Relaxed structures: amorphous SiO2/HfO2 with an oxide layer of 50% Ho and 50% Sc

Each slab has the added oxide between SiO2 below and HfO2 above. Learned potentials melted, quenched and relaxed it. DFT then relaxed only its middle, for up to 12 steps.

A slab (Hf24Ho4O108Sc4Si24), relaxed in r2SCAN:
164
Lattice="10.5 0 0 0 10.5 0 0 0 29" pbc="T T F"
O 0.8 4.905 5.321
O 2.121 7.28 5.304
O 3.674 9.359 5.61
O 4.831 1.484 5.714
O 0.813 2.128 5.666
O 10.127 7.461 5.676
O 3.021 3.514 5.781
Si 0.868 6.426 5.888
O 6.137 9.443 5.945
Si 1.425 3.586 6.069
O 0.05 10.174 6.079
Si 4.831 10.38 6.188
Si 3.241 7.932 6.276
Si 4.372 2.923 6.47
O 5.405 4.219 6.454
O 4.287 6.705 6.461
Si 9.913 8.779 6.629
O 6.742 6.724 6.697
Si 0.687 0.964 6.816
Si 6.857 8.357 6.941
O 8.355 8.876 6.859
Si 5.452 5.758 7.068
O 1.055 6.288 7.507
O 2.126 0.716 7.558
O 1.073 3.748 7.644
O 2.691 8.242 7.794
O 4.603 10.493 7.781
O 10.264 1.556 8.04
O 4.023 2.496 8.013
O 0.096 8.623 8.091
Si 3.498 0.993 8.411
Si 1.317 7.613 8.397
O 6.269 8.581 8.427
O 5.309 5.519 8.674
Si 0.381 2.865 8.799
O 6.905 3.577 9.703
O 8.778 8.954 9.678
Si 7.144 9.198 9.739
O 1.52 2.332 9.802
O 9.854 3.685 9.772
O 6.779 0.225 9.94
O 0.705 10.278 9.941
O 3.275 0.59 9.967
Si 5.761 4.638 9.99
O 0.959 7.622 9.966
Si 10.334 8.91 10.149
Si 1.738 0.876 10.461
O 4.726 3.717 10.936
O 6.204 5.818 11.032
Ho 6.589 1.956 11.058
O 6.779 8.385 11.102
Si 9.457 3.545 11.37
O 8.585 2.252 11.7
O 10.25 8.823 11.768
Si 6.218 7.147 11.908
O 1.598 1.057 12.046
O 8.696 4.842 12.081
O 0.426 3.506 12.152
O 4.757 7.576 12.43
Sc 4.319 3.73 12.863
O 2.208 7.869 12.891
Si 1.115 2.298 12.963
Si 0.683 8.451 12.992
O 5.29 1.667 13.197
O 3.407 5.422 13.15
Si 7.682 5.118 13.314
O 7.163 6.724 13.254
Si 3.535 6.994 13.305
O 6.305 4.217 13.405
O 2.527 2.748 13.69
O 10.29 7.343 13.773
O 0.906 9.773 13.913
O 0.049 1.924 14.131
O 5.947 9.679 14.251
Si 5.511 0.721 14.493
O 8.308 4.598 14.773
O 3.822 7.396 14.882
Hf 10.206 0.231 15.334
Sc 6.467 3.502 15.389
Si 10.222 7.265 15.378
Hf 6.979 8.458 15.437
O 4.13 0.586 15.467
O 6.53 1.508 15.54
O 4.456 3.798 15.534
Sc 10.067 3.592 15.597
Ho 2.505 9.064 15.554
O 8.413 9.846 15.574
Hf 2.925 2.469 15.68
O 8.638 7.184 15.759
O 0.484 5.929 15.851
O 0.407 8.596 16.01
O 1.567 0.684 16.051
O 1.367 3.357 16.296
O 6.319 6.738 16.329
O 9.347 1.889 16.363
Ho 4.268 6.094 16.679
O 2.508 7.359 17.2
O 6.271 9.414 17.237
O 6.786 4.22 17.303
Hf 8.028 5.933 17.382
Ho 7.924 0.633 17.502
O 9.684 4.506 17.5
O 2.936 9.777 17.646
Sc 4.69 0.371 17.657
O 3.245 1.926 17.829
O 2.832 4.892 17.78
O 10.09 10.278 17.759
Hf 1.042 5.991 17.864
Hf 1.404 0.64 18.08
O 9.708 7.058 18.072
O 6.005 1.596 18.331
O 4.63 7.274 18.758
O 7.311 6.894 18.884
O 8.344 2.082 19.092
Hf 6.561 3.317 19.131
Hf 2.809 3.489 19.11
Hf 2.975 8.33 19.086
Hf 10.013 8.685 19.135
O 1.026 2.211 19.185
Hf 9.803 3.371 19.165
Hf 6.276 8.462 19.157
O 1.23 7.362 19.402
O 8.125 9.571 19.484
O 4.7 4.119 19.586
O 1.067 4.67 19.587
O 1.25 9.849 19.65
O 4.636 9.812 19.581
O 8.168 4.578 19.656
O 2.907 3.372 21.256
O 6.404 3.373 21.258
O 9.906 3.368 21.261
O 2.906 8.62 21.272
O 6.405 8.621 21.273
O 9.905 8.617 21.271
O 2.907 0.646 21.46
O 6.409 0.646 21.462
O 9.907 0.64 21.465
O 2.906 5.898 21.457
O 6.412 5.898 21.462
O 9.909 5.896 21.458
Hf 1.157 4.783 21.742
Hf 4.657 4.786 21.742
Hf 8.159 4.784 21.746
Hf 1.158 10.031 21.756
Hf 4.657 10.033 21.756
Hf 8.156 10.031 21.758
Hf 2.908 2.122 22.842
Hf 6.408 2.122 22.843
Hf 9.908 2.117 22.844
Hf 2.908 7.365 22.852
Hf 6.409 7.367 22.853
Hf 9.909 7.364 22.852
O 1.16 3.412 23.213
O 4.654 3.414 23.213
O 8.153 3.41 23.215
O 1.158 8.659 23.228
O 4.656 8.659 23.228
O 8.153 8.658 23.229
O 1.158 0.973 23.274
O 4.658 0.975 23.273
O 8.158 0.972 23.278
O 1.157 6.218 23.273
O 4.657 6.219 23.272
O 8.163 6.217 23.276

A slab (Hf24Ho4O108Sc4Si24), relaxed in r2SCAN:
164
Lattice="10.5 0 0 0 10.5 0 0 0 29" pbc="T T F"
O 8.537 1.519 5.405
O 7.627 9.33 5.441
O 7.318 6.586 5.507
O 9.685 7.836 5.637
O 0.241 3.421 5.748
O 8.149 4.062 5.68
O 1.026 5.926 5.911
Si 7.677 0.293 6.136
Si 9.214 2.897 6.064
O 5.529 4.662 6.052
Si 8.112 7.9 6.072
Si 7.079 5.138 6.242
O 2.837 4.144 6.299
Si 1.261 4.443 6.549
Si 0.442 7.311 6.49
O 6.146 0.677 6.569
O 1.574 8.473 6.756
Si 4.309 4.074 6.978
O 4.557 2.524 7.29
O 8.451 0.153 7.554
O 9.367 2.627 7.662
O 7.882 7.853 7.692
O 7.405 5.312 7.833
Si 5.653 1.527 7.889
O 10.353 6.924 7.941
O 3.285 7.091 8.054
Si 2.449 8.462 8.139
O 0.984 4.418 8.169
Si 8.473 1.536 8.422
O 4.376 4.827 8.412
O 7.002 2.208 8.492
O 3.362 9.729 8.487
Si 7.291 6.694 8.682
O 5.745 7.101 8.83
Si 4.351 6.326 8.988
O 4.999 0.896 9.247
Si 0.181 7.355 9.451
O 1.516 8.302 9.482
Si 3.672 0.132 9.836
O 9.21 1.172 9.768
Si 1.002 4.494 9.782
O 7.898 6.398 10.136
O 9.55 8.32 10.054
O 0.563 5.998 10.246
O 2.305 0.878 10.252
O 2.449 4.076 10.366
O 10.434 3.471 10.517
O 3.848 6.249 10.55
Ho 0.31 1.015 11.003
O 5.168 4.034 10.981
Si 3.69 4.727 11.217
O 4.18 9.833 11.174
O 7.774 3.479 11.315
O 6.447 8.187 11.544
Si 7.402 6.948 11.598
Si 9.404 8.902 11.57
Si 9.329 3.64 11.751
O 8.434 10.118 11.768
O 0.412 9.412 11.91
Si 6.441 4.124 12.006
Ho 2.428 8.681 12.242
Ho 6.307 10.155 12.232
O 6.788 5.681 12.36
O 8.812 7.542 12.368
O 9.717 2.25 12.594
O 9.607 4.95 12.559
O 3.368 4.689 12.768
O 6.051 3.407 13.38
O 1.465 7.138 13.481
O 7.541 1.029 13.832
Sc 9.813 6.37 13.863
O 2.502 9.973 13.863
Si 9.072 1.561 13.993
O 5.537 9.28 14.075
O 10.146 0.486 14.456
Ho 4.14 3.714 14.476
O 4.756 1.598 14.911
O 5.965 6.737 14.895
O 8.842 2.802 15.049
O 0.418 5.143 15.015
Sc 6.647 2.314 15.167
O 8.341 5.535 15.246
Si 6.197 8.326 15.231
Sc 0.975 9.846 15.318
Sc 3.989 10.261 15.255
Hf 1.807 6.595 15.376
O 7.788 8.526 15.459
O 10.455 7.867 15.567
O 3.104 5.086 15.72
Si 6.82 5.704 15.833
O 6.032 4.282 15.905
O 2.69 8.416 15.897
O 2.272 0.741 16.22
Hf 9.752 4.246 16.344
O 5.296 8.723 16.514
Hf 8.939 8.002 17.014
O 6.771 1.715 17.142
O 1.095 3.804 17.223
O 7.094 6.531 17.274
O 10.088 9.879 17.302
O 9.718 6.073 17.454
Si 3.043 1.149 17.615
O 3.805 2.622 17.552
O 9.447 2.621 17.636
O 1.966 6.499 17.589
O 4.074 10.347 17.619
O 4.469 6.182 17.705
Hf 3.604 8.036 17.669
Hf 3.09 4.61 17.791
Hf 8.476 0.851 17.981
O 7.616 9.415 18.105
O 1.846 1.161 18.739
Hf 5.905 2.688 18.913
O 7.059 4.306 18.874
O 2.254 8.724 18.942
Hf 0.495 2.89 18.997
Hf 6 5.946 18.979
Hf 0.516 6.116 19.024
Hf 5.823 9.992 18.963
Hf 0.673 9.798 19.07
O 10.034 8.015 19.339
O 5.029 8.128 19.345
O 4.608 4.417 19.416
O 1.907 4.541 19.407
O 9.911 0.991 19.517
O 7.198 1.104 19.481
O 4.669 1.109 19.558
O 9.873 4.52 19.559
O 0.579 2.785 21.141
O 5.826 2.79 21.121
O 0.577 6.29 21.144
O 5.824 6.294 21.123
O 0.578 9.792 21.143
O 5.823 9.801 21.119
O 3.297 2.792 21.325
O 8.551 2.787 21.329
O 3.294 6.294 21.321
O 8.552 6.291 21.331
O 3.295 9.793 21.323
O 8.551 9.79 21.327
Hf 4.414 1.043 21.603
Hf 9.669 1.039 21.623
Hf 4.413 4.543 21.604
Hf 9.666 4.538 21.626
Hf 4.412 8.045 21.602
Hf 9.667 8.041 21.626
Hf 1.833 2.789 22.723
Hf 7.074 2.788 22.709
Hf 1.833 6.291 22.724
Hf 7.074 6.292 22.71
Hf 1.833 9.791 22.724
Hf 7.074 9.792 22.708
O 0.538 1.043 23.1
O 2.982 1.04 23.141
O 5.782 1.047 23.08
O 8.224 1.038 23.142
O 0.536 4.54 23.1
O 2.98 4.543 23.139
O 5.781 4.545 23.077
O 8.22 4.538 23.141
O 0.537 8.042 23.101
O 2.982 8.041 23.14
O 8.222 8.042 23.143
O 5.782 8.05 23.073

A slab (Hf24Ho4O108Sc4Si24), relaxed in r2SCAN:
164
Lattice="10.5 0 0 0 10.5 0 0 0 29" pbc="T T F"
O 0.289 7.352 5.347
O 8.168 8.371 5.345
O 7.539 0.433 5.505
O 5.524 9.154 5.476
O 8.546 5.795 5.554
O 2.95 8.216 5.551
O 7.878 3.098 5.88
Si 9.219 7.242 5.879
Si 7.068 9.426 5.947
O 3.415 0.221 6.207
Si 4.06 9.236 6.206
O 9.895 1.526 6.274
O 10.325 4.081 6.252
Si 1.636 7.568 6.273
Si 8.265 1.59 6.382
O 1.94 2.366 6.4
Si 8.732 4.411 6.373
Si 0.412 2.685 6.816
O 2.099 6.208 7.046
Si 2.875 1.327 7.251
O 9.375 7.399 7.497
O 1.203 8.597 7.463
O 7.112 9.356 7.579
O 4.313 8.902 7.757
O 4.19 2.051 7.897
O 8.316 4.594 7.917
O 7.849 1.303 7.961
O 9.588 9.929 8.21
Si 10.303 8.498 8.26
O 1.874 0.763 8.441
O 0.317 2.795 8.445
O 5.764 4.244 8.446
O 3.12 4.274 8.471
Si 2.657 5.803 8.52
Si 8.041 10.284 8.546
Si 4.426 3.384 8.799
O 3.954 6.67 8.976
Si 7.226 4.344 9.099
Si 4.321 8.25 9.258
Si 1.071 1.772 9.512
O 1.378 5.849 9.535
O 0.095 8.128 9.813
O 7.501 5.603 10.063
O 5.738 8.124 10.084
O 7.798 10.204 10.093
O 7.158 3.143 10.209
O 3.295 9.096 10.201
O 4.601 2.948 10.366
O 0.472 0.632 10.461
O 1.895 2.799 10.511
Si 0.586 6.735 10.602
Sc 1.462 9.469 10.87
Si 5.953 2.705 11.243
O 9.775 6.106 11.218
Si 7.737 0.487 11.508
O 6.166 1.09 11.514
Si 8.229 5.758 11.489
O 8.757 1.766 11.571
Si 5.785 7.487 11.611
O 4.732 6.291 11.745
O 1.53 7.366 11.706
Si 1.98 3.113 12.12
O 7.294 6.926 12.141
O 8.445 4.368 12.393
O 0.391 3.12 12.539
Si 9.305 2.886 12.585
O 5.277 8.658 12.65
O 8.005 9.946 12.645
O 5.856 3.326 12.74
O 1.838 9.768 12.746
O 3.053 2.088 12.802
O 2.607 4.502 12.789
Ho 3.998 0.063 12.887
Ho 3.118 6.627 12.991
Sc 4.201 3.503 14.013
O 8.782 2.502 14.052
Sc 6.767 9.395 14.063
Si 1.353 9.935 14.331
O 5.382 0.3 14.419
Ho 7.352 4.161 14.542
O 0.088 0.383 14.566
O 5.324 5.107 14.715
O 2.767 0.064 14.809
O 3.557 7.323 15.032
O 1.079 8.469 14.982
O 8.685 5.732 15.107
O 6.608 7.919 15.455
O 7.916 10.155 15.492
Hf 9.226 1.238 15.718
O 4.216 2.827 15.848
Hf 5.16 6.597 16.101
Ho 4.225 0.588 16.304
O 7.738 2.915 16.34
O 0.644 5.885 16.39
Si 9.528 6.213 16.352
O 0.177 2.466 16.525
Hf 2.076 7.583 16.485
Hf 7.443 8.981 17.11
O 9.14 7.569 17.167
O 3.431 6.196 17.3
O 2.868 9.313 17.292
O 9.147 0.092 17.516
O 6.068 10.429 17.52
O 6.028 5.148 17.562
O 9.162 5.166 17.65
O 5.743 7.788 17.701
Hf 0.393 3.887 17.775
Sc 4.27 3.521 17.866
Hf 7.561 3.772 18.123
O 4.05 1.631 18.232
O 2.296 4.016 18.218
O 1.388 7.541 18.56
O 9.386 2.774 18.844
O 6.171 2.754 18.954
Hf 2.514 5.908 19.236
Hf 2.529 9.162 19.237
Hf 5.681 0.835 19.257
Hf 9.481 0.792 19.3
Hf 9.152 6.54 19.34
Hf 5.722 6.618 19.3
O 7.623 7.737 19.347
O 3.834 7.537 19.601
O 4.313 4.994 19.731
O 0.501 5.242 19.684
O 0.69 10.201 19.74
O 7.657 0.119 19.791
O 7.692 5.182 19.76
O 4.163 10.151 19.871
O 2.391 1.085 21.445
O 5.887 1.081 21.444
O 9.39 1.079 21.444
O 2.383 6.333 21.439
O 5.89 6.33 21.441
O 9.392 6.33 21.441
O 2.389 3.806 21.635
O 5.89 3.805 21.635
O 9.39 3.802 21.631
O 2.39 9.058 21.636
O 5.889 9.055 21.633
O 9.39 9.054 21.632
Hf 0.638 4.924 21.923
Hf 4.139 4.922 21.923
Hf 7.641 4.921 21.924
Hf 0.64 10.175 21.927
Hf 4.14 10.175 21.927
Hf 7.64 10.172 21.926
Hf 2.389 2.339 23.028
Hf 5.889 2.337 23.026
Hf 9.39 2.338 23.026
Hf 2.388 7.587 23.024
Hf 5.889 7.587 23.023
Hf 9.39 7.586 23.024
O 0.64 1.047 23.399
O 4.14 1.047 23.4
O 7.639 1.046 23.395
O 0.639 6.296 23.397
O 4.135 6.297 23.391
O 7.641 6.296 23.393
O 0.637 3.488 23.453
O 4.139 3.489 23.453
O 7.641 3.488 23.454
O 0.638 8.738 23.453
O 4.14 8.737 23.453
O 7.639 8.737 23.452

A slab (Hf24Ho4O108Sc4Si24), relaxed in r2SCAN:
164
Lattice="10.5 0 0 0 10.5 0 0 0 29" pbc="T T F"
O 8.62 4.161 5.195
O 5.714 4.137 5.388
O 0.747 5.16 5.353
O 2.702 7.331 5.481
O 5.277 7.773 5.667
O 3.892 2.138 5.815
O 7.341 6.293 5.804
Si 7.195 4.681 5.866
Si 10.064 4.243 6.015
O 3.81 9.864 5.992
O 3.202 4.806 6.104
Si 2.022 5.938 6.07
Si 4.367 3.67 6.238
Si 3.845 8.242 6.235
O 0.061 2.708 6.364
Si 6.628 7.547 6.521
O 7.486 8.92 6.453
O 9.301 0.423 6.633
Si 3.911 0.792 6.773
Si 8.727 9.537 7.285
O 7.202 4.192 7.404
O 9.757 8.275 7.367
Si 9.943 1.676 7.488
O 9.688 4.899 7.466
O 1.394 6.51 7.453
O 2.667 0.768 7.784
O 5.21 1.019 7.769
O 4.679 3.568 7.827
O 3.847 7.892 7.839
O 6.277 7.185 8.088
Si 0.535 7.675 8.173
Si 8.517 4.153 8.323
O 8.979 2.593 8.44
O 1.433 8.998 8.417
O 0.371 0.977 8.62
O 8.257 10.079 8.735
Si 1.675 0.043 8.821
Si 5.148 2.332 8.756
Si 4.896 7.31 8.946
O 6.482 2.763 9.59
O 8.353 5.066 9.605
O 4.173 5.999 9.603
O 0.046 7.094 9.612
O 4.094 1.947 9.91
O 5.29 8.214 10.217
O 2.133 0.111 10.333
Si 8.381 10.22 10.361
O 9.873 9.888 10.905
O 7.932 1.17 11
Si 6.997 2.493 11.125
Si 3.555 5.614 11.098
O 1.917 5.89 11.065
Si 0.489 6.609 11.08
O 7.507 9.085 11.062
Si 8.2 5.308 11.174
O 3.648 4.01 11.349
Si 4.106 2.498 11.428
O 7.129 6.51 11.414
Si 6.394 7.986 11.381
O 7.718 3.842 11.719
O 9.717 5.711 11.732
Si 2.453 0.173 11.894
O 5.635 2.241 12.019
O 3.48 9.467 12.144
O 4.385 6.304 12.24
O 0.541 7.839 12.151
O 3.085 1.607 12.301
Si 10.421 9.35 12.354
O 1.094 10.436 12.741
O 5.798 8.423 12.837
Si 4.34 8.985 13.413
O 9.442 9.323 13.591
O 7.724 2.107 14.235
Ho 5.503 6.342 14.159
O 7.704 6.666 14.288
Ho 9.989 6.329 14.369
O 3.719 7.901 14.404
O 4.66 10.229 14.395
Ho 9.245 0.74 14.749
Sc 6.16 1.006 14.721
O 5.509 4.421 15.041
O 1.294 5.296 15.039
O 9.381 4.469 15.164
O 7.498 10.187 15.324
Sc 7.675 8.18 15.634
Ho 7.493 3.735 15.807
O 5.796 7.534 16.017
O 2.337 2.736 16.093
Hf 0.587 3.921 16.186
O 9.559 7.448 16.172
Sc 3.833 9.101 16.185
O 2.325 10.279 16.243
O 5.618 2.094 16.275
O 9.748 2.127 16.317
Sc 4.164 3.618 16.305
Hf 2.313 1.195 17.616
O 4.568 5.14 17.644
O 0.148 5.262 17.699
O 4.327 0.097 17.824
O 7.575 5.489 17.752
O 7.538 8.057 17.809
O 7.58 2.859 17.866
O 4.011 7.974 17.851
O 0.425 0.243 17.953
Hf 9.199 6.763 18.022
Hf 5.721 6.93 18.019
O 7.628 0.37 18.06
Hf 5.849 1.555 18.339
Hf 9.374 1.609 18.317
O 3.876 2.647 18.254
O 0.913 2.775 18.294
O 9.538 8.309 19.286
Hf 7.568 4.229 19.44
Hf 4.215 4.285 19.446
Hf 7.598 9.424 19.444
Hf 0.484 4.321 19.48
Hf 3.985 9.312 19.455
Hf 0.67 9.521 19.546
O 2.211 8.349 19.631
O 5.826 8.292 19.603
O 5.898 3.046 19.738
O 9.29 3.082 19.713
O 2.397 0.417 19.769
O 2.355 5.053 19.853
O 5.839 5.605 19.866
O 9.289 5.625 19.888
O 5.865 0.293 19.957
O 9.323 0.301 19.992
O 0.588 4.408 21.583
O 4.086 4.414 21.581
O 7.595 4.408 21.583
O 0.591 9.657 21.591
O 4.09 9.662 21.589
O 7.599 9.657 21.592
O 0.587 1.685 21.786
O 4.088 1.687 21.78
O 7.591 1.684 21.785
O 0.589 6.936 21.784
O 4.091 6.94 21.776
O 7.591 6.937 21.781
Hf 2.337 0.574 22.073
Hf 5.838 0.575 22.073
Hf 9.34 0.572 22.077
Hf 2.34 5.825 22.065
Hf 5.84 5.827 22.064
Hf 9.341 5.823 22.069
Hf 0.588 3.163 23.171
Hf 4.087 3.163 23.165
Hf 7.589 3.161 23.169
Hf 0.591 8.409 23.175
Hf 4.092 8.41 23.171
Hf 7.593 8.408 23.174
O 2.337 4.458 23.54
O 5.837 4.457 23.535
O 9.338 4.457 23.545
O 2.339 9.706 23.547
O 5.842 9.706 23.545
O 2.339 2.017 23.596
O 5.837 2.017 23.593
O 9.337 2.015 23.599
O 2.344 7.263 23.593
O 5.841 7.264 23.592
O 9.34 7.262 23.597
O 9.344 9.704 23.554

A slab (Hf24Ho4O108Sc4Si24), relaxed in r2SCAN:
164
Lattice="10.5 0 0 0 10.5 0 0 0 29" pbc="T T F"
O 6.755 5.609 5.399
O 3.919 6.022 5.389
O 9.316 6.219 5.406
O 10.026 8.776 5.405
O 8.464 3.611 5.573
O 1.366 6.71 5.572
O 8.96 0.891 5.788
Si 8.218 5.173 5.972
Si 10.4 7.28 5.973
O 2.693 2.35 6.086
O 5.055 3.831 6.14
Si 5.292 5.45 6.072
O 0.951 0.298 6.253
Si 9.948 10.167 6.255
Si 2.692 6.386 6.423
Si 8.991 2.382 6.492
O 4.995 1.237 6.78
Si 4.161 2.634 6.758
O 0.071 2.704 6.765
Si 1.38 1.749 6.851
O 3.12 7.67 7.317
O 5.401 6.365 7.439
O 5.299 9.043 7.391
O 2.547 5.173 7.516
O 8.339 5.241 7.591
O 10.437 7.407 7.604
O 8.08 2.36 7.846
O 9.418 9.768 7.754
Si 5.199 0.071 7.906
Si 4.609 7.704 7.974
O 3.86 3.095 8.28
O 1.715 1.569 8.415
O 6.625 0.3 8.614
Si 9.597 8.398 8.604
Si 3.162 4.442 8.844
O 3.906 0.121 8.885
O 8.208 7.57 8.873
Si 8.342 5.941 9.032
Si 7.293 1.713 9.059
Si 2.741 0.994 9.623
O 6.228 2.839 9.572
O 4.447 5.083 9.556
O 4.765 7.846 9.598
O 7.011 5.358 9.705
O 1.95 4.303 9.891
Si 5.826 4.37 10.04
O 10.23 8.74 10.042
O 9.495 5.566 10.108
O 8.239 1.155 10.252
O 6.858 9.261 10.544
O 3.471 2.02 10.605
O 1.975 0.03 10.736
Si 5.652 8.234 10.924
Si 7.578 0.021 11.219
Si 1.518 4.065 11.428
O 0.342 2.911 11.528
O 5.598 4.213 11.624
Si 9.931 8.744 11.642
Si 9.682 5.763 11.727
O 6.261 6.991 11.692
O 0.744 5.407 11.984
O 4.793 9.053 12.033
O 6.506 0.842 12.135
O 9.388 7.309 12.111
O 8.829 9.88 12.071
Ho 4.698 2.376 12.245
Si 1.792 10.293 12.339
O 2.732 3.739 12.448
O 0.803 9.015 12.442
O 8.649 4.965 12.717
Si 0.025 2.237 12.982
O 1.055 1.021 13.111
Ho 6.404 5.544 13.106
O 3.062 10.113 13.345
O 8.991 1.86 13.358
Si 4.461 9.247 13.617
O 6.732 3.175 13.679
Sc 7.178 1.171 13.986
O 0.261 3.377 14.153
Sc 8.672 3.754 14.372
O 4.459 7.834 14.398
O 4.363 2.358 14.504
O 4.681 5.043 14.495
O 5.38 10.363 14.474
Ho 2.472 3.729 14.581
O 7.415 5.013 15.444
Hf 5.769 3.628 15.516
O 7.404 2.123 15.788
O 2.284 5.444 15.841
Sc 4.105 6.487 15.868
Hf 3.997 0.824 16.005
O 2.289 2.042 15.968
O 3.108 9.641 16.188
O 5.106 2.452 17.079
O 5.151 4.941 17.053
O 8.3 7.396 17.394
O 5.684 7.456 17.412
O 5.662 0.014 17.475
O 8.275 0.054 17.472
O 0.143 3.768 17.534
Sc 7.129 5.705 17.494
O 0.47 7.159 17.525
O 0.517 0.333 17.592
Hf 1.518 5.439 17.72
Ho 1.783 8.959 17.706
Hf 7.071 1.705 17.754
Hf 1.488 2.111 17.808
O 3.091 6.751 17.904
Hf 7.149 8.93 17.906
O 7.434 3.711 17.984
O 3.154 1.055 18.214
O 2.797 3.843 18.435
Hf 4.746 3.748 18.762
Hf 9.68 0.167 19.104
Hf 9.643 7.248 19.073
Hf 4.554 7.322 19.106
Hf 4.519 0.095 19.191
Hf 9.335 3.768 19.158
O 8.454 5.593 19.188
O 3.345 8.984 19.225
O 8.489 1.868 19.255
O 8.468 8.953 19.425
O 5.649 1.95 19.517
O 5.524 5.503 19.535
O 0.485 2.006 19.611
O 0.5 5.487 19.574
O 5.866 8.943 19.581
O 0.477 8.981 19.574
O 4.559 0.227 21.232
O 9.809 0.232 21.23
O 4.563 3.728 21.233
O 9.812 3.733 21.231
O 4.565 7.233 21.235
O 9.816 7.225 21.233
O 1.834 0.226 21.426
O 7.084 0.228 21.429
O 1.838 3.728 21.428
O 7.088 3.728 21.427
O 1.843 7.226 21.426
O 7.09 7.226 21.428
Hf 0.72 1.977 21.713
Hf 5.97 1.978 21.716
Hf 0.722 5.478 21.717
Hf 5.973 5.477 21.717
Hf 0.723 8.975 21.713
Hf 5.971 8.976 21.717
Hf 3.305 0.226 22.815
Hf 8.555 0.228 22.814
Hf 3.305 3.725 22.816
Hf 8.557 3.728 22.816
Hf 3.309 7.226 22.818
Hf 8.559 7.226 22.817
O 2.156 1.975 23.242
O 4.597 1.977 23.185
O 7.407 1.979 23.243
O 9.847 1.98 23.182
O 2.159 5.477 23.246
O 4.6 5.475 23.186
O 7.41 5.477 23.245
O 9.851 5.477 23.188
O 2.158 8.975 23.242
O 4.6 8.978 23.19
O 7.409 8.976 23.243
O 9.849 8.979 23.181

A slab (Hf24Ho4O108Sc4Si24), relaxed in r2SCAN:
164
Lattice="10.5 0 0 0 10.5 0 0 0 29" pbc="T T F"
O 10.09 9.16 5.23
O 9.346 1.275 5.314
O 10.116 6.56 5.299
O 9.196 4.045 5.445
O 2.081 8.043 5.539
Si 0.441 7.893 5.811
O 7.469 5.895 5.98
Si 9.2 10.285 6.006
Si 9.087 5.543 6.091
O 4.703 9.292 6.13
O 7.614 9.796 6.102
Si 9.341 2.633 6.235
O 5.853 1.203 6.296
O 4.55 5.86 6.286
Si 3.198 8.731 6.611
Si 6.062 10.117 6.641
O 5.995 3.833 6.757
Si 6.083 5.442 6.753
O 0.166 2.857 7.137
Si 6.465 2.39 7.239
O 8.076 2.392 7.214
O 2.293 9.936 7.206
O 10.027 10.475 7.411
Si 3.392 6.002 7.488
O 0.282 7.858 7.453
O 1.754 5.787 7.554
O 9.614 5.577 7.667
O 3.493 7.612 7.764
Si 1.002 10.329 8.105
O 6.267 6.156 8.196
Si 0.398 6.431 8.263
O 6.15 9.936 8.258
O 3.85 4.76 8.457
O 1.461 1.271 8.687
Si 0.568 2.601 8.679
O 6.029 2.026 8.757
O 1.419 3.832 9.284
Si 6.428 0.586 9.409
O 0.979 9.451 9.496
O 9.743 2.42 9.563
Si 2.982 3.996 9.606
Si 6.868 5.899 9.711
O 3.588 2.52 9.848
O 0.136 6.582 9.826
O 7.954 0.504 9.914
O 7.915 7.155 9.868
O 7.613 4.591 10.215
O 5.417 0.704 10.719
Si 9.066 1.45 10.657
Si 9.313 7.111 10.655
O 5.599 6.057 10.787
O 3.199 4.868 10.958
Si 0.418 9.562 11.007
Si 4.516 2.091 11.089
O 9.638 8.594 11.143
O 10.291 0.557 11.302
O 5.383 3.459 11.464
Si 4.694 4.978 11.566
O 8.51 2.234 11.896
O 9.152 6.181 11.98
O 1.35 9.431 12.3
O 3.757 1.508 12.357
Ho 7.882 4.093 12.362
O 4.152 8.697 12.888
Hf 4.901 10.426 12.959
O 4.642 5.295 13.139
O 6.851 10.366 13.088
O 1.073 6.619 13.18
Si 10.084 6.147 13.368
Sc 0.525 0.532 13.558
O 9.547 4.686 13.863
Ho 2.423 8.191 13.908
O 6.857 2.739 13.982
O 0.742 2.264 14.232
O 2.469 4.112 14.304
Si 3.838 4.905 14.501
O 9.315 0.118 14.567
O 9.393 7.045 14.566
O 2.031 10.32 14.738
Hf 7.327 0.64 14.764
O 4.992 0.556 14.882
O 3.442 6.299 15.196
Si 1.538 3.174 15.254
Si 6.408 3.521 15.323
O 4.826 3.961 15.409
O 7.255 4.865 15.531
Sc 9.096 5.396 15.844
Ho 9.356 8.775 15.825
O 3.622 8.751 15.938
O 7.322 9.53 15.952
Hf 3.418 0.209 16.136
O 0.428 3.995 16.175
O 2.602 2.39 16.296
O 6.842 2.391 16.461
O 1.012 8.045 16.584
Hf 3.13 7.191 16.984
O 8.599 7.103 17.274
O 2.299 5.309 17.745
Ho 6.629 8.482 17.74
O 5.147 10.187 17.676
O 8.863 4.641 17.834
O 2.046 10.459 17.837
O 4.939 6.976 17.904
O 9.379 9.699 17.922
Sc 3.453 3.544 17.956
Sc 0.127 3.549 18.12
O 5.489 4.174 18.146
Hf 7.355 3.274 18.267
O 9.272 2.119 18.385
Hf 0.755 8.888 18.364
O 1.727 2.783 18.945
O 2.457 7.766 18.878
O 4.041 1.927 18.995
Hf 8.816 6.207 19.212
Hf 5.388 0.507 19.427
Hf 8.842 0.471 19.401
Hf 5.517 5.74 19.427
Hf 2.241 0.971 19.541
O 7.037 1.766 19.452
O 7.059 7.11 19.462
O 0.015 7.312 19.457
Hf 1.766 6.02 19.566
O 0.113 4.796 19.846
O 7.155 9.804 19.786
O 7.289 4.641 19.919
O 0.318 10.333 19.947
O 3.628 4.982 19.959
O 3.681 10.085 20.075
O 1.934 0.709 21.61
O 5.445 0.704 21.614
O 8.945 0.708 21.611
O 1.929 5.957 21.607
O 5.444 5.953 21.609
O 8.933 5.959 21.61
O 1.934 3.433 21.8
O 5.437 3.427 21.798
O 8.934 3.432 21.802
O 1.939 8.683 21.796
O 5.442 8.68 21.802
O 8.94 8.681 21.807
Hf 3.685 4.546 22.088
Hf 0.183 4.551 22.091
Hf 7.186 4.55 22.093
Hf 0.19 9.803 22.094
Hf 3.69 9.799 22.093
Hf 7.193 9.799 22.096
Hf 1.935 1.966 23.192
Hf 5.438 1.966 23.193
Hf 8.937 1.966 23.193
Hf 1.936 7.216 23.187
Hf 5.439 7.213 23.19
Hf 8.939 7.213 23.194
O 0.19 0.675 23.567
O 3.687 0.674 23.561
O 7.194 0.675 23.565
O 0.185 3.117 23.62
O 3.686 3.115 23.618
O 7.183 3.117 23.622
O 0.184 5.925 23.562
O 3.686 5.924 23.552
O 7.188 5.924 23.566
O 0.193 8.366 23.62
O 3.687 8.364 23.618
O 7.187 8.365 23.624
